Relaxed structures: V(110) on Ta2O5(110) (B-type pentoxide structure)

The metal film is strained to fit the substrate, and the learned potential PET-MAD placed it. DFT then relaxed the substrate's upper half and the film's two nearest planes, with the rest of the film rigid.

The substrate's slab alone (40 O and 16 Ta atoms), relaxed in r2SCAN+rVV10:
56
Lattice="3.9437 6.6522 0 -7.0807 6.6522 0 0 0 26.9492" pbc="T T F"
O -0.274 4.627 5.5
O -1.843 11.279 5.5
O 0.276 0.993 5.628
O -1.292 7.646 5.628
Ta 0.214 2.833 6.097
Ta -1.355 9.485 6.097
O -4.357 7.229 6.55
O 1.156 7.229 6.55
Ta -6.005 6.116 6.748
Ta -0.492 6.116 6.748
O -5.182 9.727 6.663
O 0.33 9.727 6.663
O -0.954 2.713 7.479
O -2.522 9.365 7.479
O -2.007 5.5 7.644
O -3.576 12.152 7.644
Ta -4.186 8.483 7.968
Ta 1.326 8.483 7.968
O -4.816 5.204 8.106
O 0.696 5.204 8.106
O -5.989 7.617 8.439
O -0.476 7.617 8.439
O -3.198 7.279 9.082
O 2.314 7.279 9.082
O -2.947 3.295 9.241
Ta -3.31 5.169 9.203
Ta 2.202 5.169 9.203
O -4.515 9.947 9.241
O -0.117 2.926 10.157
O -1.489 5.619 10.204
O -1.691 9.577 10.152
O -3.056 12.272 10.204
Ta 0.135 1.089 10.264
Ta -1.43 7.74 10.266
O -4.28 5.291 10.92
O 1.227 5.294 10.917
Ta -0.628 4.369 11.41
Ta -2.195 11.02 11.407
O -5.418 7.98 11.459
O 0.094 7.979 11.463
O -2.24 3.47 11.72
O -2.673 7.308 11.729
O 2.838 7.31 11.725
O -3.809 10.129 11.725
Ta -4.093 6.395 12.679
Ta 1.414 6.399 12.677
O 0.198 3.127 12.803
O -5.898 5.68 12.77
O -0.391 5.682 12.772
O -1.367 9.776 12.798
Ta -5.087 9.458 12.884
Ta 0.429 9.463 12.89
O -3.408 4.861 13.509
O 2.099 4.869 13.502
O -4.439 7.977 13.864
O 1.077 7.979 13.868

The substrate's slab alone (40 O and 16 Ta atoms), relaxed in r2SCAN+rVV10:
56
Lattice="3.9437 6.6522 0 -7.0807 6.6522 0 0 0 26.9492" pbc="T T F"
O -0.274 4.627 5.5
O -1.843 11.279 5.5
O 0.276 0.993 5.628
O -1.292 7.646 5.628
Ta 0.214 2.833 6.097
Ta -1.355 9.485 6.097
O -4.357 7.229 6.55
O 1.156 7.229 6.55
Ta -6.005 6.116 6.748
Ta -0.492 6.116 6.748
O -5.182 9.727 6.663
O 0.33 9.727 6.663
O -0.954 2.713 7.479
O -2.522 9.365 7.479
O -2.007 5.5 7.644
O -3.576 12.152 7.644
Ta -4.186 8.483 7.968
Ta 1.326 8.483 7.968
O -4.816 5.204 8.106
O 0.696 5.204 8.106
O -5.989 7.617 8.439
O -0.476 7.617 8.439
O -3.198 7.279 9.082
O 2.314 7.279 9.082
O -2.947 3.295 9.241
Ta -3.31 5.169 9.203
Ta 2.202 5.169 9.203
O -4.515 9.947 9.241
Ta 0.146 1.119 10.227
O -0.124 2.958 10.177
O -1.505 5.627 10.222
Ta -1.423 7.771 10.227
O -1.692 9.61 10.177
O -3.074 12.279 10.222
O -4.231 5.306 10.94
O 1.281 5.306 10.94
O -5.398 7.715 11.292
O 0.114 7.715 11.292
Ta -0.528 4.467 11.387
Ta -2.097 11.119 11.387
O -2.689 7.407 11.743
O 2.823 7.407 11.743
O -2.182 3.564 11.882
O -3.75 10.216 11.882
Ta -4.228 6.796 12.632
Ta 1.285 6.796 12.632
O 0.467 3.209 12.716
O -1.101 9.861 12.716
O -5.882 5.695 12.822
O -0.37 5.695 12.822
Ta -3.355 3.432 13.263
Ta -4.924 10.085 13.263
O -3.425 5.272 13.744
O 2.087 5.272 13.744
O -4.438 8.29 13.87
O 1.074 8.29 13.87

The strained film alone (48 V atoms), relaxed in r2SCAN+rVV10:
48
Lattice="3.9437 6.6522 0 -7.0807 6.6522 0 0 0 26.9492" pbc="T T F"
V -0.139 0.647 16.166
V 1.175 2.865 16.166
V -1.252 3.419 16.166
V -3.68 3.973 16.166
V 2.49 5.082 16.166
V 0.062 5.636 16.166
V -2.365 6.191 16.166
V -4.793 6.745 16.166
V 1.377 7.854 16.166
V -1.051 8.408 16.166
V -3.478 8.962 16.166
V -2.163 11.18 16.166
V -0.697 2.033 18.202
V 0.617 4.25 18.202
V -1.81 4.805 18.202
V -4.238 5.359 18.202
V 1.932 6.468 18.202
V -0.496 7.022 18.202
V -2.923 7.577 18.202
V -5.351 8.131 18.202
V 0.819 9.24 18.202
V -1.609 9.794 18.202
V -4.036 10.348 18.202
V -2.721 12.566 18.202
V -0.142 0.648 20.316
V 1.173 2.865 20.316
V -1.255 3.42 20.316
V -3.682 3.974 20.316
V 2.487 5.083 20.316
V 0.06 5.637 20.316
V -2.368 6.191 20.316
V -4.795 6.746 20.316
V 1.375 7.854 20.316
V -1.053 8.409 20.316
V -3.48 8.963 20.316
V -2.166 11.181 20.316
V -0.698 2.034 22.42
V 0.617 4.251 22.42
V -1.811 4.806 22.42
V -4.238 5.36 22.42
V 1.931 6.469 22.42
V -0.496 7.023 22.42
V -2.924 7.577 22.42
V -5.351 8.132 22.42
V 0.818 9.24 22.42
V -1.609 9.795 22.42
V -4.037 10.349 22.42
V -2.722 12.566 22.42
